Relaxed structures from a DFT study of an O vacancy near the interface of amorphous SiO2 on amorphous InGaZnO4 (model 2)

They can include metastable forms and reference structures, such as a clean host or a free molecule. Learned potentials proposed many of the starting structures, and made any amorphous part.

A periodic cell (Ga20In20O149Si35Zn20), relaxed in r2SCAN:
244
Lattice="11 0 0 0 11 0 0 0 26.7144" pbc="T T T"
O 6.9 1.369 0.107
In 8.327 5.574 0.121
In 10.91 9.097 0.108
O 3.498 9.035 0.15
Zn 8.941 1.232 0.28
Zn 10.685 3.534 0.623
O 7.206 3.825 0.575
O 6.696 6.786 0.728
Zn 5.817 0.014 0.797
O 6.741 9.367 0.935
Ga 2.534 10.509 1.088
O 9.658 10.634 1.063
Zn 2.6 7.547 1.248
O 9.718 7.975 1.422
Zn 2.434 2.563 1.704
O 3.896 6.21 1.673
O 4.23 0.029 1.758
O 1.413 9.205 1.825
O 9.475 2.463 1.869
O 1.076 4.058 1.948
O 1.649 0.873 2.112
O 9.221 5.342 2.055
Zn 10.61 0.798 2.365
Zn 10.677 6.666 2.381
In 8.403 9.296 2.369
In 5.675 6.58 2.561
In 7.518 2.94 2.832
O 3.567 3.292 3.02
O 1.471 6.869 2.966
In 2.79 5.214 3.185
O 7.421 7.566 3.419
Ga 4.594 10.264 3.433
In 10.885 3.686 3.587
O 6.701 5.039 3.647
Ga 1.615 8.647 3.641
Ga 8.456 5.858 3.728
O 3.514 8.787 3.704
O 8.915 10.805 3.709
O 6.385 10.144 3.771
Zn 4.973 2.386 4.033
Zn 1.991 0.951 4.184
O 0.23 1.754 4.156
O 3.893 0.651 4.431
O 9.038 4.006 4.388
O 4.394 6.262 4.415
O 9.987 6.661 4.436
O 0.946 10.105 4.65
Ga 7.484 0.142 5.03
Zn 10.27 0.292 5.037
O 1.482 4.653 5.039
Zn 6.741 8.442 5.063
Ga 5.704 5.123 5.325
Ga 3.666 7.72 5.428
O 1.738 7.829 5.541
O 4.549 3.657 5.579
O 8.753 1.312 5.856
O 6.107 1.058 6.032
O 4.967 9.014 5.974
Ga 2.745 3.655 6.068
In 0.233 6.329 6.069
O 8.054 9.521 6.058
O 2.38 1.82 6.245
O 6.559 6.697 6.179
In 9.055 3.336 6.392
O 7.033 4.21 6.434
In 4.284 0.1 6.461
Ga 1.038 9.514 6.468
O 10.922 0.069 6.988
O 3.903 6.717 7.028
O 9.528 5.348 7.173
Zn 6.279 2.565 7.273
O 2.623 9.969 7.268
Ga 0.959 1.543 7.414
O 10.891 3.037 7.44
Ga 7.685 5.781 7.351
O 10.786 8.372 7.402
Zn 5.491 7.767 7.512
Ga 8.94 8.848 7.51
Zn 8.9 0.661 7.696
O 2.772 4.133 7.853
O 8.134 2.388 8.21
O 1.036 6.143 8.164
Ga 2.939 5.96 8.353
O 8.124 7.436 8.36
O 4.442 0.627 8.535
Zn 10.976 4.55 8.652
Zn 3.392 2.556 8.815
O 8.524 10.127 8.809
O 5.454 3.046 8.969
O 1.726 1.464 9.084
O 7.201 5.242 9.112
O 5.393 8.751 9.082
In 3.514 9.746 9.145
Ga 0.641 7.845 9.192
O 2.567 7.757 9.542
O 4.157 5.742 9.793
Ga 8.712 6.208 9.816
Ga 8.63 2.773 9.916
Ga 5.643 4.624 9.919
O 0.563 9.597 10.021
O 9.984 1.502 10.103
O 9.523 4.434 10.203
O 10.307 7.131 10.225
Zn 9.883 10.528 10.174
In 7.025 8.934 10.308
In 5.279 1.331 10.385
Ga 0.717 2.003 10.493
O 3.742 2.693 10.807
O 1.061 3.813 10.848
O 3.519 10.626 11.043
O 7.378 2.165 11.147
Ga 3.708 7.093 11.102
O 7.888 7.13 11.199
O 6.109 10.636 11.296
Ga 2.766 3.93 11.646
O 8.711 9.734 11.572
In 1.606 10.125 11.741
O 5.896 4.744 11.754
Zn 10.615 4.685 11.935
O 5.322 7.87 11.852
O 0.9 1.103 12.079
O 2.997 5.702 12.234
In 9.663 7.941 12.275
O 2.741 8.286 12.272
In 7.599 0.399 12.489
Zn 6.909 3.401 12.692
In 4.427 9.655 12.733
In 6.69 6.412 12.776
O 10.813 6.317 12.853
Zn 1.503 7.058 13.161
O 0.322 9.075 13.286
O 2.629 3.408 13.413
O 6.173 1.855 13.514
O 8.083 4.74 13.54
O 10.352 3.474 13.614
O 8.172 7.571 13.849
O 2.454 10.51 13.793
O 9.002 0.734 13.854
In 0.969 2.108 13.869
O 5.648 10.48 14.17
In 3.482 5.072 14.261
O 5.289 6.222 14.415
Si 1.151 9.863 14.477
Si 9.179 4.099 14.581
Si 5.62 0.988 14.775
O 0.18 0.071 15
O 2.191 6.504 15.074
Si 9.539 10.99 15.151
O 4.156 1.498 15.257
O 8.972 9.503 15.334
O 8.305 3.024 15.431
Si 8.179 8.109 15.374
O 4.042 8.238 15.633
O 1.645 2.474 15.718
Si 5.309 7.23 15.721
O 1.452 8.916 15.742
O 9.851 5.018 15.759
O 6.614 8.14 15.821
O 6.611 1.143 16.063
Si 3.164 2.398 16.143
Si 2.532 7.765 16.054
O 3.89 3.965 16.152
O 9.203 0.791 16.505
Si 7.997 1.861 16.504
O 8.892 7.249 16.521
O 5.095 6.206 16.959
Si 9.394 5.833 17.09
Si 4.648 4.729 17.432
O 2.537 7.509 17.634
O 3.154 1.934 17.677
O 5.909 3.872 17.878
O 8.21 5.078 17.896
O 7.986 2.432 18.011
O 10.549 6.138 18.179
O 0.738 0.757 18.414
Si 7.396 3.836 18.529
O 3.614 4.819 18.641
Si 2.006 1.747 18.796
Si 2.561 7.902 19.205
O 1.384 3.164 19.26
O 9.856 9.745 19.265
O 2.975 9.437 19.472
Si 10.838 0.028 19.569
Si 10.844 6.523 19.735
O 1.114 7.513 19.786
O 2.879 1.058 19.979
O 3.631 7.021 20.014
O 7.375 3.873 20.137
Si 3.782 5.429 20.145
O 9.899 1.111 20.348
O 0.12 5.123 20.524
O 9.675 7.4 20.454
Si 2.54 10.584 20.545
Si 9.276 8.965 20.617
O 0.942 10.491 20.64
Si 1.25 3.961 20.665
O 5.25 5.22 20.705
O 2.649 4.706 21.031
O 7.683 9.023 20.969
Si 6.482 4.442 21.373
Si 9.367 0.573 21.795
O 0.978 2.825 21.782
O 9.802 9.963 21.844
O 7.747 0.513 21.897
O 3.161 10.452 22.002
O 5.852 3.236 22.241
Si 7.218 9.986 22.225
O 7.311 5.48 22.257
O 5.624 9.864 22.296
O 10.002 1.518 22.935
Si 4.386 10.592 23.025
Si 0.433 2.247 23.182
O 4.841 1.097 23.368
O 9.586 4.955 23.386
O 8.809 7.381 23.394
Si 8.235 5.859 23.531
Si 5.272 2.626 23.603
O 7.799 9.694 23.716
O 1.326 1.19 24.042
O 3.914 3.365 24.158
O 0.464 3.477 24.213
O 0.889 6.016 24.276
Si 8.841 8.648 24.408
O 3.921 9.899 24.398
Si 10.746 4.883 24.484
O 6.414 2.805 24.748
O 3.163 7.35 24.802
O 7.524 5.593 24.926
O 10.26 9.206 24.867
Si 1.996 6.385 25.4
Si 3.986 8.626 25.385
O 5.557 8.241 25.482
Si 1.154 1.266 25.67
Si 3.412 3.525 25.688
O 8.15 8.145 25.81
O 2.704 4.96 25.892
O 10.198 4.882 26.025
O 10.742 1.842 26.226
O 2.344 2.356 26.229
O 1.478 10.803 26.274
Si 6.307 2.86 26.372
O 1.246 7.158 26.603
Si 6.732 8.145 26.563
O 4.702 3.166 26.651

A periodic cell (Ga20In20O149Si35Zn20), relaxed in r2SCAN:
244
Lattice="11 0 0 0 11 0 0 0 26.7144" pbc="T T T"
O 6.922 1.351 0.132
In 8.345 5.569 0.111
O 3.545 9.044 0.146
In 10.963 9.072 0.09
Zn 8.975 1.19 0.281
O 7.228 3.814 0.586
Zn 10.649 3.523 0.682
O 6.715 6.781 0.71
Zn 5.841 10.993 0.822
O 6.778 9.353 0.929
O 9.701 10.591 1.045
Ga 2.562 10.512 1.103
Zn 2.654 7.549 1.234
O 9.767 7.915 1.38
Zn 2.399 2.554 1.715
O 3.933 6.201 1.673
O 4.255 0.026 1.79
O 1.458 9.184 1.81
O 9.461 2.4 1.881
O 1.059 4.05 1.991
O 9.231 5.304 2.043
O 1.671 0.85 2.154
Zn 10.722 6.604 2.345
In 8.472 9.247 2.326
Zn 10.607 0.745 2.43
In 5.712 6.582 2.55
In 7.566 2.948 2.83
O 1.504 6.854 2.95
O 3.553 3.283 3.026
In 2.81 5.213 3.177
O 7.464 7.557 3.408
Ga 4.631 10.259 3.462
O 6.733 5.029 3.625
Ga 1.667 8.624 3.622
In 10.957 3.665 3.698
Ga 8.5 5.823 3.725
O 3.576 8.759 3.688
O 6.447 10.178 3.726
O 9.05 10.736 3.686
Zn 5.017 2.406 3.915
Zn 2.042 0.917 4.227
O 0.259 1.718 4.201
O 9.059 3.963 4.398
O 4.417 6.22 4.416
O 10.041 6.606 4.419
O 4.002 0.67 4.482
O 1.049 10.085 4.622
Ga 7.573 0.122 4.913
O 1.54 4.628 5.048
Zn 10.315 0.261 5.133
Zn 6.798 8.427 5.058
Ga 5.741 5.118 5.303
Ga 3.709 7.699 5.429
O 1.782 7.792 5.529
O 4.633 3.578 5.611
O 8.75 1.268 5.841
O 5.028 8.994 5.927
O 8.1 9.529 6.032
Ga 2.79 3.605 6.072
In 0.253 6.323 6.09
O 6.591 6.699 6.151
O 6.272 0.886 6.329
O 2.398 1.785 6.267
In 9.056 3.262 6.43
O 7.067 4.228 6.396
Ga 1.129 9.487 6.45
In 4.337 0.068 6.508
O 3.946 6.707 7.032
O 0.047 10.976 6.952
O 9.557 5.311 7.15
Zn 6.094 2.735 7.211
Ga 7.736 5.798 7.316
O 2.728 9.878 7.259
Ga 0.934 1.503 7.423
O 10.908 3.023 7.439
O 10.831 8.35 7.387
Zn 5.532 7.763 7.502
Ga 9.009 8.893 7.494
Zn 7.906 0.578 7.568
O 2.808 4.126 7.838
O 8.028 2.422 8.198
O 1.056 6.129 8.171
Ga 2.952 5.952 8.342
O 8.197 7.444 8.301
O 4.422 0.649 8.578
Zn 10.983 4.537 8.658
Zn 3.346 2.545 8.847
O 8.406 10.148 8.765
O 5.398 3.094 8.98
O 5.417 8.782 9.047
O 1.691 1.452 9.102
O 7.174 5.304 9.069
Ga 0.646 7.854 9.192
In 3.53 9.746 9.178
O 2.559 7.779 9.55
O 4.136 5.761 9.803
Ga 8.706 6.235 9.791
Ga 8.61 2.777 9.878
Ga 5.641 4.672 9.906
O 0.513 9.613 10.008
Zn 9.848 10.599 10.03
O 9.955 1.543 10.165
O 9.491 4.449 10.174
O 10.314 7.127 10.219
In 7.016 8.972 10.308
In 5.267 1.373 10.416
Ga 0.694 2.021 10.512
O 3.694 2.681 10.833
O 1.04 3.839 10.832
O 7.348 2.191 11.123
Ga 3.677 7.108 11.114
O 3.493 10.626 11.064
O 7.874 7.161 11.171
O 6.096 10.661 11.3
O 8.724 9.773 11.509
Ga 2.739 3.946 11.651
O 5.9 4.77 11.739
In 1.565 10.138 11.73
O 5.293 7.891 11.848
Zn 10.583 4.709 11.915
O 0.905 1.123 12.092
O 2.978 5.714 12.238
In 9.656 7.981 12.24
O 2.703 8.294 12.278
In 7.626 0.429 12.446
Zn 6.898 3.422 12.687
O 10.776 6.337 12.845
In 6.682 6.442 12.761
In 4.389 9.667 12.757
Zn 1.47 7.064 13.167
O 0.298 9.098 13.286
O 2.601 3.432 13.42
O 6.178 1.858 13.494
O 8.07 4.763 13.534
O 10.336 3.49 13.599
O 8.997 0.74 13.847
O 8.159 7.61 13.822
O 2.444 10.515 13.795
In 0.95 2.126 13.881
O 5.615 10.489 14.183
In 3.47 5.09 14.262
O 5.282 6.235 14.405
Si 1.139 9.876 14.476
Si 9.168 4.116 14.571
Si 5.613 1.003 14.761
O 0.174 0.088 15.004
Si 9.532 0.002 15.147
O 2.171 6.514 15.073
O 4.153 1.537 15.234
O 8.969 9.514 15.34
O 8.293 3.04 15.418
Si 8.171 8.123 15.357
O 4.029 8.247 15.617
O 1.637 2.488 15.727
Si 5.301 7.245 15.709
O 1.437 8.925 15.742
O 9.85 5.023 15.753
O 6.606 8.154 15.807
Si 2.521 7.777 16.048
O 6.6 1.161 16.052
Si 3.161 2.418 16.137
O 3.879 3.989 16.153
O 9.194 0.809 16.496
Si 7.987 1.877 16.491
O 8.88 7.249 16.498
O 5.089 6.226 16.953
Si 9.394 5.844 17.08
Si 4.647 4.748 17.428
O 2.541 7.515 17.627
O 3.167 1.944 17.669
O 5.914 3.893 17.861
O 8.219 5.09 17.9
O 7.982 2.445 18.001
O 10.554 6.157 18.164
O 0.753 0.766 18.412
Si 7.396 3.848 18.52
O 3.628 4.829 18.651
Si 2.024 1.755 18.791
Si 2.571 7.906 19.199
O 1.402 3.168 19.264
O 9.878 9.752 19.261
O 2.982 9.444 19.459
Si 10.856 0.037 19.567
Si 10.854 6.526 19.723
O 1.128 7.511 19.783
O 2.901 1.064 19.97
O 3.646 7.033 20.011
O 7.366 3.874 20.129
Si 3.792 5.441 20.154
O 9.915 1.116 20.35
O 9.688 7.405 20.445
O 0.123 5.123 20.509
Si 2.559 10.591 20.535
Si 9.295 8.97 20.609
O 0.961 10.505 20.64
Si 1.259 3.968 20.666
O 5.253 5.228 20.732
O 2.652 4.724 21.035
O 7.702 9.029 20.963
Si 6.493 4.444 21.377
Si 9.389 0.574 21.797
O 0.994 2.835 21.789
O 9.823 9.963 21.839
O 7.769 0.515 21.904
O 3.189 10.453 21.987
O 7.347 5.472 22.249
Si 7.243 9.985 22.225
O 5.875 3.24 22.257
O 5.65 9.858 22.302
O 10.028 1.512 22.939
Si 4.407 10.589 23.017
Si 0.458 2.243 23.189
O 4.864 1.093 23.365
O 9.615 4.943 23.402
O 8.839 7.37 23.387
Si 8.264 5.849 23.527
Si 5.298 2.618 23.614
O 7.833 9.686 23.712
O 1.349 1.186 24.054
O 3.94 3.352 24.176
O 0.49 3.465 24.229
O 0.917 6 24.29
Si 8.876 8.638 24.398
O 3.929 9.893 24.384
Si 10.773 4.868 24.504
O 6.439 2.784 24.764
O 3.198 7.341 24.805
O 7.542 5.585 24.918
O 10.299 9.189 24.854
Si 2.034 6.372 25.402
Si 4.015 8.627 25.376
O 5.59 8.251 25.462
Si 1.172 1.268 25.683
Si 3.441 3.514 25.707
O 8.182 8.137 25.8
O 2.742 4.954 25.907
O 10.222 4.867 26.044
O 10.762 1.839 26.245
O 2.362 2.356 26.251
O 1.51 10.806 26.287
Si 6.332 2.839 26.388
Si 6.761 8.142 26.545
O 1.288 7.149 26.605
O 4.729 3.148 26.669

A periodic cell (Ga20In20O149Si35Zn20, charge +2), relaxed in r2SCAN:
244
Lattice="11 0 0 0 11 0 0 0 26.7144" pbc="T T T"
In 0.011 9.066 0.069
Zn 9.041 1.161 0.207
O 3.578 9.059 0.17
O 6.962 1.475 0.305
O 7.267 3.973 0.501
Zn 10.83 3.521 0.569
O 6.721 6.853 0.7
Zn 5.864 0.056 0.871
O 6.843 9.437 0.88
O 9.752 10.586 1.043
Ga 2.589 10.505 1.121
Zn 2.671 7.557 1.21
O 9.742 7.872 1.312
O 3.934 6.187 1.627
Zn 2.467 2.523 1.682
O 4.271 0.047 1.837
O 9.561 2.405 1.752
O 1.462 9.18 1.822
O 1.102 4.024 2.018
O 9.12 5.387 2.041
O 1.716 0.848 2.196
In 8.493 9.253 2.29
Zn 10.644 0.732 2.407
In 8.049 3.572 2.446
Zn 10.721 6.636 2.352
In 5.714 6.528 2.5
O 3.682 3.32 2.915
O 1.508 6.828 2.924
In 2.833 5.215 3.134
O 7.42 7.547 3.413
Ga 4.615 10.209 3.474
O 6.755 4.92 3.564
Ga 1.667 8.581 3.632
O 3.579 8.701 3.683
O 6.423 10.232 3.72
O 9.02 10.715 3.675
In 0.108 3.653 3.802
Ga 8.507 5.974 3.814
O 0.182 1.667 4.16
Zn 1.929 0.794 4.291
O 9.15 4.035 4.344
Zn 4.298 2.321 4.352
O 4.452 6.177 4.366
O 10.063 6.742 4.397
O 3.89 0.487 4.614
O 0.996 10.021 4.624
Ga 7.578 0.057 4.959
Zn 10.273 0.203 5.134
O 1.536 4.695 5.069
Zn 6.787 8.386 5.081
Ga 5.714 5.056 5.297
Ga 3.707 7.626 5.426
O 1.793 7.766 5.528
O 4.489 3.65 5.727
O 8.743 1.273 5.825
O 5.046 8.898 5.931
O 8.099 9.486 6.018
In 0.192 6.377 6.145
O 6.584 6.624 6.099
O 2.288 1.894 6.182
Ga 2.646 3.717 6.249
O 6.276 0.877 6.3
O 7.038 4.143 6.336
In 9.074 3.268 6.42
Ga 1.129 9.467 6.47
In 4.464 10.881 6.615
O 0.052 10.973 6.926
O 9.507 5.314 7.007
O 3.944 6.601 7.005
Zn 6.152 2.684 7.299
Ga 7.718 5.748 7.291
O 2.733 9.836 7.282
Ga 0.909 1.504 7.418
O 10.924 3.058 7.433
O 10.808 8.344 7.369
Zn 5.52 7.653 7.541
Ga 8.975 8.855 7.517
Zn 8.001 0.589 7.595
O 2.68 4.149 8.015
O 8.045 2.427 8.194
O 1.015 6.139 8.18
O 8.15 7.395 8.267
Ga 2.931 6.027 8.411
O 4.431 0.619 8.604
Zn 0.21 4.432 8.809
O 8.41 10.129 8.752
Zn 3.354 2.507 8.883
O 5.363 3.079 8.996
O 7.184 5.231 9.03
O 5.401 8.795 8.999
O 1.695 1.423 9.074
Ga 0.617 7.848 9.212
In 3.492 9.728 9.235
O 2.54 7.734 9.541
O 4.206 5.818 9.789
Ga 8.693 6.192 9.781
Ga 8.622 2.756 9.897
Ga 5.65 4.659 9.915
O 0.519 9.607 10
O 9.966 1.504 10.108
Zn 9.813 10.552 10.074
O 9.499 4.426 10.17
O 10.258 7.148 10.198
In 6.929 8.909 10.379
In 5.268 1.36 10.47
Ga 0.7 1.952 10.511
O 1.026 3.805 10.762
O 3.67 2.636 10.857
O 7.351 2.149 11.118
O 3.464 10.6 11.1
Ga 3.699 7.072 11.16
O 7.839 7.098 11.157
O 6.064 10.634 11.316
O 8.678 9.724 11.514
Ga 2.711 3.908 11.66
O 5.908 4.731 11.734
In 1.538 10.1 11.762
Zn 10.55 4.653 11.933
O 5.306 7.894 11.854
O 0.887 1.093 12.1
O 2.987 5.667 12.228
In 9.627 7.939 12.246
O 2.698 8.252 12.28
In 7.577 0.371 12.497
Zn 6.916 3.388 12.693
O 10.78 6.307 12.797
In 6.679 6.392 12.784
In 4.349 9.64 12.819
Zn 1.453 7.038 13.194
O 0.286 9.055 13.293
O 2.526 3.415 13.416
O 6.144 1.846 13.481
O 8.076 4.742 13.518
O 10.326 3.468 13.595
O 9.007 0.737 13.821
O 8.15 7.574 13.813
O 2.427 10.467 13.811
In 0.911 2.084 13.91
O 5.636 10.483 14.175
In 3.434 5.044 14.284
O 5.248 6.202 14.386
Si 1.116 9.837 14.497
Si 9.164 4.104 14.576
Si 5.597 0.998 14.767
O 0.156 0.061 14.997
O 2.147 6.488 15.074
Si 9.509 10.989 15.134
O 4.127 1.507 15.226
Si 8.151 8.106 15.347
O 8.927 9.508 15.294
O 8.287 3.026 15.409
O 4.005 8.224 15.58
O 1.622 2.459 15.741
O 9.845 5.025 15.74
Si 5.276 7.217 15.691
O 6.582 8.123 15.776
O 1.406 8.888 15.758
O 6.586 1.167 16.048
Si 2.506 7.75 16.055
Si 3.146 2.384 16.152
O 3.863 3.956 16.156
O 9.176 0.791 16.482
Si 7.979 1.869 16.492
O 8.877 7.253 16.486
O 5.059 6.203 16.932
Si 9.391 5.846 17.073
Si 4.637 4.726 17.428
O 2.556 7.501 17.63
O 3.162 1.913 17.68
O 5.914 3.88 17.844
O 8.21 5.089 17.877
O 7.989 2.44 17.997
O 10.546 6.163 18.156
O 0.739 0.76 18.424
Si 7.397 3.846 18.504
O 3.631 4.81 18.658
Si 2.014 1.744 18.802
Si 2.574 7.899 19.203
O 1.398 3.166 19.258
O 9.854 9.761 19.279
O 2.986 9.436 19.465
Si 10.848 0.033 19.583
Si 10.847 6.531 19.716
O 1.125 7.51 19.776
O 2.883 1.059 19.99
O 3.648 7.023 20.013
O 7.372 3.877 20.111
Si 3.789 5.431 20.157
O 9.924 1.115 20.386
O 9.682 7.405 20.448
O 0.114 5.126 20.501
Si 2.549 10.578 20.539
Si 9.286 8.968 20.622
O 0.952 10.481 20.647
Si 1.252 3.975 20.652
O 5.243 5.209 20.752
O 2.642 4.723 21.038
O 7.694 9.03 20.989
Si 6.519 4.46 21.358
Si 9.402 0.565 21.827
O 0.983 2.848 21.786
O 9.817 9.948 21.868
O 7.78 0.52 21.951
O 3.178 10.447 21.997
O 7.39 5.517 22.186
Si 7.238 9.993 22.241
O 5.962 3.267 22.296
O 5.646 9.872 22.336
O 10.061 1.485 22.982
Si 4.395 10.616 23.015
Si 0.482 2.244 23.183
O 4.852 1.125 23.347
O 9.647 4.942 23.374
O 8.913 7.378 23.377
Si 8.304 5.865 23.464
Si 5.339 2.627 23.613
O 7.818 9.674 23.738
O 1.418 1.204 24.037
O 4.003 3.397 24.19
O 0.517 3.465 24.241
O 0.946 6.021 24.261
Si 8.9 8.65 24.375
O 3.914 9.958 24.411
Si 10.81 4.881 24.465
O 6.469 2.722 24.797
O 3.218 7.38 24.814
O 7.566 5.593 24.853
O 10.297 9.231 24.871
Si 2.052 6.399 25.377
O 5.602 8.32 25.441
Si 4.022 8.678 25.372
Si 1.249 1.265 25.654
Si 3.482 3.559 25.704
O 8.198 8.097 25.782
O 2.741 4.978 25.905
O 10.27 4.905 26.029
O 10.831 1.826 26.221
O 2.419 2.371 26.257
O 1.564 10.815 26.297
Si 6.358 2.901 26.398
Si 6.765 8.206 26.519
O 1.295 7.173 26.585
O 4.767 3.231 26.692
In 8.446 5.813 26.697

A periodic cell (Ga20In20O149Si35Zn20, charge +2), relaxed in HSE06:
244
Lattice="11 0 0 0 11 0 0 0 26.7144" pbc="T T T"
In 10.985 9.092 0.094
Zn 9.008 1.195 0.184
O 3.558 9.034 0.158
O 6.925 1.458 0.296
O 7.225 3.948 0.521
Zn 10.874 3.542 0.562
O 6.711 6.83 0.702
Zn 5.843 0.015 0.834
O 6.858 9.422 0.877
O 9.735 10.641 1.049
Ga 2.576 10.492 1.086
Zn 2.655 7.536 1.232
O 9.767 7.985 1.41
O 9.54 2.462 1.703
O 3.939 6.173 1.663
O 4.251 0.029 1.797
Zn 2.574 2.53 1.762
O 1.456 9.191 1.829
O 1.145 4.013 2.03
O 9.093 5.442 2.004
O 1.71 0.871 2.122
Zn 10.688 0.843 2.286
Zn 10.724 6.665 2.346
In 8.479 9.326 2.322
In 8.071 3.622 2.459
In 5.717 6.544 2.512
O 1.517 6.824 2.941
O 3.683 3.276 3.114
In 2.876 5.209 3.183
O 7.39 7.59 3.413
Ga 4.541 10.229 3.459
O 6.775 4.964 3.583
Ga 1.615 8.596 3.646
O 3.515 8.724 3.705
O 8.834 10.826 3.683
In 0.147 3.705 3.808
Ga 8.491 6.049 3.773
O 6.32 10.189 3.793
O 0.175 1.71 4.103
Zn 1.88 0.809 4.199
O 9.188 4.068 4.309
O 4.462 6.257 4.375
O 10.047 6.774 4.384
Zn 4.548 2.285 4.541
O 3.732 0.477 4.55
O 0.872 10.042 4.626
Ga 7.447 0.154 5.024
Zn 10.187 0.279 5.017
O 1.51 4.745 5.094
Zn 6.71 8.473 5.062
Ga 5.703 5.136 5.334
Ga 3.661 7.687 5.431
O 1.744 7.829 5.541
O 5.962 1.239 5.821
O 8.682 1.35 5.838
O 4.46 3.803 5.772
O 4.956 8.983 5.997
In 0.157 6.446 6.14
O 6.556 6.697 6.13
O 7.988 9.57 6.054
O 2.336 1.966 6.22
Ga 2.659 3.797 6.251
In 9.055 3.371 6.373
O 7.045 4.211 6.351
Ga 1.025 9.539 6.469
In 4.34 10.985 6.537
O 10.929 0.121 6.917
O 9.486 5.388 6.982
O 3.892 6.67 7.009
Zn 6.275 2.627 7.278
Ga 7.699 5.805 7.306
O 2.601 9.976 7.299
Ga 0.954 1.579 7.393
O 10.884 3.081 7.422
O 10.742 8.417 7.36
Zn 5.484 7.716 7.54
Ga 8.88 8.891 7.523
Zn 8.955 0.73 7.713
O 2.604 4.215 8.037
O 8.111 2.433 8.184
O 0.977 6.207 8.172
O 8.113 7.427 8.306
Ga 2.904 6.094 8.42
O 4.486 0.603 8.534
Zn 0.276 4.444 8.785
O 8.526 10.193 8.759
Zn 3.366 2.585 8.874
O 5.393 3.09 8.944
O 7.197 5.238 9.041
O 1.714 1.482 9.056
O 5.369 8.758 9.071
Ga 0.581 7.879 9.213
In 3.493 9.746 9.188
O 2.52 7.758 9.542
O 4.203 5.835 9.782
Ga 8.687 6.2 9.802
Ga 8.624 2.784 9.904
Ga 5.647 4.669 9.897
O 9.966 1.489 10.037
O 0.504 9.614 10.028
O 9.504 4.436 10.193
O 10.231 7.179 10.212
Zn 9.785 10.5 10.208
In 5.324 1.378 10.369
Ga 0.692 1.942 10.491
In 6.859 8.868 10.464
O 3.743 2.667 10.834
O 1.038 3.784 10.772
O 7.359 2.144 11.113
O 3.435 10.577 11.06
Ga 3.702 7.073 11.164
O 7.825 7.076 11.193
O 6.031 10.663 11.297
O 8.601 9.688 11.573
Ga 2.731 3.891 11.655
O 5.92 4.736 11.717
In 1.54 10.089 11.757
Zn 10.557 4.641 11.944
O 5.306 7.896 11.887
O 0.862 1.085 12.084
O 3.003 5.652 12.226
In 9.603 7.912 12.275
O 2.707 8.247 12.285
In 7.504 0.359 12.535
Zn 6.901 3.381 12.679
O 10.785 6.304 12.787
In 6.672 6.363 12.812
In 4.328 9.662 12.786
Zn 1.451 7.042 13.197
O 0.284 9.043 13.279
O 2.532 3.405 13.408
O 6.145 1.856 13.512
O 10.317 3.445 13.606
O 8.057 4.702 13.56
O 8.953 0.662 13.842
O 8.143 7.528 13.842
O 2.406 10.47 13.792
In 0.915 2.079 13.891
O 5.618 10.494 14.139
In 3.416 5.037 14.286
O 5.233 6.184 14.397
Si 1.103 9.831 14.482
Si 9.157 4.065 14.598
Si 5.586 0.993 14.775
O 0.134 0.042 14.983
O 2.148 6.484 15.071
Si 9.493 10.936 15.146
O 4.122 1.495 15.239
O 8.955 9.44 15.321
O 8.312 2.972 15.438
Si 8.141 8.062 15.372
O 4.002 8.211 15.594
O 1.621 2.438 15.718
Si 5.265 7.201 15.7
O 1.411 8.884 15.737
O 9.838 4.992 15.755
O 6.569 8.109 15.78
O 6.576 1.127 16.054
Si 2.502 7.745 16.053
Si 3.134 2.373 16.153
O 3.844 3.946 16.157
O 9.153 0.723 16.5
Si 7.971 1.814 16.507
O 8.825 7.19 16.518
O 5.049 6.185 16.936
Si 9.384 5.8 17.093
Si 4.639 4.704 17.423
O 2.533 7.496 17.625
O 3.14 1.904 17.678
O 5.924 3.858 17.801
O 8.238 5.017 17.914
O 7.962 2.377 18.011
O 10.541 6.151 18.161
O 0.732 0.751 18.437
Si 7.383 3.79 18.505
O 3.656 4.778 18.669
Si 2.006 1.731 18.81
Si 2.569 7.885 19.198
O 1.397 3.151 19.271
O 9.855 9.754 19.285
O 2.981 9.418 19.464
Si 10.848 0.021 19.594
Si 10.844 6.519 19.718
O 1.127 7.488 19.778
O 2.886 1.039 19.983
O 3.651 7.007 19.991
O 7.314 3.82 20.107
Si 3.788 5.42 20.16
O 9.924 1.1 20.394
O 9.688 7.402 20.447
O 0.105 5.114 20.498
Si 2.553 10.562 20.536
Si 9.288 8.961 20.623
Si 1.244 3.97 20.656
O 0.957 10.47 20.651
O 5.227 5.203 20.783
O 2.63 4.726 21.032
O 7.699 9.023 20.993
Si 6.499 4.433 21.36
Si 9.406 0.552 21.834
O 0.977 2.853 21.796
O 9.819 9.938 21.868
O 7.789 0.503 21.968
O 3.192 10.43 21.987
O 7.405 5.488 22.149
O 5.949 3.253 22.313
O 5.659 9.868 22.342
Si 7.25 9.977 22.251
O 10.061 1.479 22.982
Si 4.4 10.599 23.015
Si 0.474 2.247 23.188
O 4.839 1.109 23.36
O 9.64 4.934 23.371
Si 8.291 5.843 23.44
O 8.896 7.355 23.377
Si 5.319 2.613 23.624
O 7.823 9.648 23.747
O 1.41 1.212 24.039
O 3.988 3.385 24.195
O 0.499 3.466 24.244
O 0.933 6.018 24.268
Si 8.893 8.614 24.386
O 3.922 9.925 24.401
Si 10.796 4.882 24.465
O 6.438 2.714 24.813
O 7.525 5.557 24.806
O 3.217 7.357 24.811
O 10.28 9.193 24.896
Si 2.041 6.395 25.382
Si 4.019 8.652 25.37
O 5.601 8.309 25.463
Si 1.245 1.27 25.656
Si 3.459 3.55 25.702
O 8.196 8.041 25.788
O 2.727 4.971 25.901
O 10.239 4.906 26.02
O 10.834 1.833 26.226
O 2.413 2.365 26.256
O 1.546 10.807 26.274
Si 6.319 2.881 26.412
Si 6.77 8.184 26.532
In 8.371 5.733 26.649
O 1.291 7.169 26.589
O 4.734 3.224 26.705
